Relaxed point defects in GaGeSe (R-3m)

Each is one defect in a periodic cell, named by the atoms that it adds and removes. Nearby atoms may have rearranged, and its site needn't be the most stable one. Unless it was free, the lattice is the bulk crystal's, which may come from another functional.

One interstitial Ge atom (Ga16Ge17Se16, charge +2), relaxed in r2SCAN+rVV10:
49
Lattice="1.9326 -10.0421 0 -9.6631 -3.3474 0 0 -4.4632 -11.1631" pbc="T T T"
Ge -3.878 -13.386 -10.779
Ge 0.023 -13.383 -10.763
Ge -1.921 -10.056 -10.789
Ge -5.811 -16.743 -10.709
Ge -7.723 -13.4 -10.741
Ge -5.805 -10.054 -10.724
Ge -3.869 -6.674 -10.71
Ge 0.017 -6.711 -10.706
Ga -3.908 -13.433 -8.368
Ga 0.057 -13.436 -8.352
Ga -1.921 -10.049 -8.373
Ga -7.637 -13.35 -8.312
Ga -5.902 -10.01 -8.293
Ga -3.881 -6.821 -8.285
Ga -7.755 -6.722 -8.278
Ga -0.005 -6.73 -8.274
Se -3.864 -11.187 -7.271
Se -3.861 -4.459 -7.252
Se -5.784 -14.53 -7.177
Se 0.005 -11.191 -7.246
Se -1.936 -7.87 -7.187
Se -0.007 -4.504 -7.167
Se -7.735 -11.189 -7.138
Se -5.818 -7.836 -7.147
Ge -1.929 -12.276 -5.587
Se -7.739 -13.372 -3.992
Se -5.789 -10.005 -4.004
Se -7.723 -6.669 -4.034
Se 0.024 -6.673 -4.025
Se -3.858 -6.641 -3.983
Se -3.868 -13.362 -3.924
Se -1.931 -10.052 -3.916
Se -1.93 -3.323 -3.898
Ga -7.702 -11.136 -2.895
Ga -5.791 -7.779 -2.897
Ga -1.912 -7.691 -2.887
Ga -7.817 -4.508 -2.858
Ga 0.108 -4.5 -2.879
Ga -3.921 -11.117 -2.819
Ga 0.049 -11.12 -2.8
Ga -3.874 -4.462 -2.797
Ge -7.715 -11.154 -0.463
Ge -5.811 -7.801 -0.464
Ge -1.927 -7.835 -0.462
Ge -3.885 -11.167 -0.408
Ge -7.735 -4.456 -0.428
Ge -3.875 -4.455 -0.381
Ge 0.009 -4.457 -0.447
Ge -1.916 -1.123 -0.388

One interstitial Se atom (Ga16Ge16Se17, charge -3, atomic moments summing to 0.6 μB), relaxed in r2SCAN+rVV10:
49
Lattice="1.9326 -10.0421 0 -9.6631 -3.3474 0 0 -4.4632 -11.1631" pbc="T T T"
Ge -3.816 -6.701 -10.908
Ge -7.592 -13.404 -10.774
Ge -5.814 -10.059 -10.808
Ge -0.127 -6.617 -10.809
Ge -5.804 -16.744 -10.673
Ge -3.859 -13.384 -10.708
Ge -1.959 -10.007 -10.689
Ge -0.038 -13.509 -10.404
Ga -3.91 -6.752 -8.497
Ga -7.47 -13.155 -8.421
Ga -5.764 -10.04 -8.4
Ga -0.073 -6.564 -8.361
Ga -3.873 -13.422 -8.278
Ga -1.901 -9.897 -8.29
Ga -7.766 -6.688 -8.246
Ga -0.208 -13.15 -7.77
Se 0.249 -10.644 -7.41
Se -3.845 -11.128 -7.255
Se -7.697 -10.991 -7.29
Se -5.777 -7.86 -7.294
Se -1.982 -7.695 -7.222
Se -4.06 -4.739 -7.239
Se -5.786 -14.481 -7.143
Se 0.001 -4.428 -7.105
Se -1.391 -12.246 -5.598
Se -7.722 -13.456 -4.038
Se -3.877 -6.698 -4.043
Se -3.876 -13.388 -3.927
Se -5.943 -10.133 -3.923
Se -2.214 -9.771 -3.918
Se -7.741 -6.747 -3.893
Se 0.032 -6.855 -3.844
Se -1.705 -3.87 -3.81
Ga -0.219 -11.392 -3.425
Ga -5.746 -7.857 -2.969
Ga -3.946 -11.117 -2.859
Ga -7.757 -4.468 -2.856
Ga -3.86 -4.547 -2.921
Ga -7.805 -11.371 -2.74
Ga -2.006 -7.731 -2.693
Ga 0.171 -4.702 -2.644
Ge -1.995 -1.006 -0.774
Ge -5.728 -7.812 -0.568
Ge -3.883 -4.49 -0.532
Ge -3.896 -11.159 -0.438
Ge -7.779 -4.46 -0.434
Ge -7.82 -11.24 -0.295
Ge -1.863 -7.809 -0.277
Ge 0.066 -4.472 -0.266

Se in place of one Ga atom (Ga15Ge16Se17, charge +1), relaxed in r2SCAN+rVV10:
48
Lattice="1.9326 -10.0421 0 -9.6631 -3.3474 0 0 -4.4632 -11.1631" pbc="T T T"
Ge -7.716 -13.397 -10.812
Ge -1.959 -10.047 -10.786
Ge -0.005 -6.647 -10.757
Ge -5.792 -16.714 -10.687
Ge -3.855 -13.399 -10.69
Ge -0.003 -13.372 -10.703
Ge -5.812 -10.05 -10.688
Ge -3.884 -6.686 -10.7
Ga -7.758 -13.385 -8.352
Ga -3.866 -13.409 -8.269
Ga -0.001 -13.413 -8.278
Ga -5.801 -10.054 -8.264
Ga -1.914 -10.04 -8.331
Ga -7.731 -6.7 -8.266
Ga -3.88 -6.703 -8.269
Ga -0.006 -6.735 -8.306
Se -5.835 -14.493 -7.217
Se -7.739 -11.19 -7.202
Se -3.836 -11.16 -7.22
Se 0.01 -11.164 -7.223
Se -5.801 -7.826 -7.164
Se -1.93 -7.835 -7.205
Se -3.861 -4.475 -7.165
Se 0.004 -4.506 -7.196
Se -7.71 -13.448 -3.972
Se -3.866 -13.347 -3.994
Se -1.967 -10.055 -3.993
Se -5.813 -10.028 -3.956
Se -0.017 -6.983 -4.047
Se -3.813 -6.664 -3.981
Se -7.512 -6.532 -3.958
Se -2.095 -3.228 -3.951
Se 0.01 -4.402 -3.044
Ga -7.711 -11.232 -2.875
Ga -3.867 -11.15 -2.86
Ga -1.943 -7.863 -2.86
Ga -0.029 -11.056 -2.827
Ga -5.687 -7.81 -2.846
Ga -3.947 -4.469 -2.83
Ga -7.684 -4.375 -2.818
Ge -7.729 -11.186 -0.45
Ge -0.012 -4.429 -0.467
Ge -3.874 -11.149 -0.43
Ge -5.76 -7.801 -0.427
Ge -1.941 -7.828 -0.441
Ge -7.712 -4.429 -0.409
Ge -3.906 -4.446 -0.416
Ge -1.968 -1.091 -0.414

Se in place of one Ge atom (Ga16Ge15Se17, charge +1, atomic moments summing to 0.6 μB), loosely relaxed in r2SCAN+rVV10:
48
Lattice="1.9326 -10.0421 0 -9.6631 -3.3474 0 0 -4.4632 -11.1631" pbc="T T T"
Ge -5.81 -16.741 -10.729
Ge -7.639 -13.443 -10.67
Ge -3.877 -13.384 -10.731
Ge 0.009 -13.41 -10.717
Ge -5.776 -10.042 -10.709
Ge -3.867 -6.695 -10.719
Ge -2.012 -10.118 -10.611
Ge 0.017 -6.607 -10.639
Ga -3.875 -13.396 -8.295
Ga -0.004 -13.428 -8.281
Ga -5.792 -10.07 -8.273
Ga -7.74 -6.722 -8.294
Ga -3.874 -6.711 -8.288
Ga -7.752 -13.406 -8.235
Ga -1.934 -10.064 -8.182
Ga -0.005 -6.733 -8.208
Se -5.793 -14.534 -7.203
Se -7.721 -11.189 -7.16
Se 0.009 -11.203 -7.158
Se -5.797 -7.838 -7.197
Se -1.944 -7.828 -7.15
Se -3.874 -4.483 -7.194
Se 0.003 -4.478 -7.167
Se -3.884 -11.197 -7.143
Se -0.001 -6.736 -4.069
Se -7.653 -6.616 -4.083
Se -7.723 -13.368 -3.985
Se -3.861 -13.359 -3.971
Se -5.793 -10.014 -3.984
Se -1.936 -10.01 -3.97
Se -3.856 -6.662 -3.988
Se -1.976 -3.291 -4.046
Ga 0.038 -4.437 -3.107
Ga -7.728 -11.13 -2.916
Ga -3.859 -11.135 -2.871
Ga 0.007 -11.133 -2.901
Ga -5.796 -7.778 -2.918
Ga -1.924 -7.779 -2.899
Ga -7.719 -4.442 -2.902
Ga -3.855 -4.44 -2.892
Ge -7.752 -11.172 -0.48
Ge -5.799 -7.78 -0.483
Ge -1.917 -7.828 -0.46
Ge -7.707 -4.475 -0.464
Ge -3.845 -4.452 -0.452
Ge -1.939 -1.135 -0.463
Ge -3.874 -11.156 -0.441
Se -0.008 -4.47 -0.436
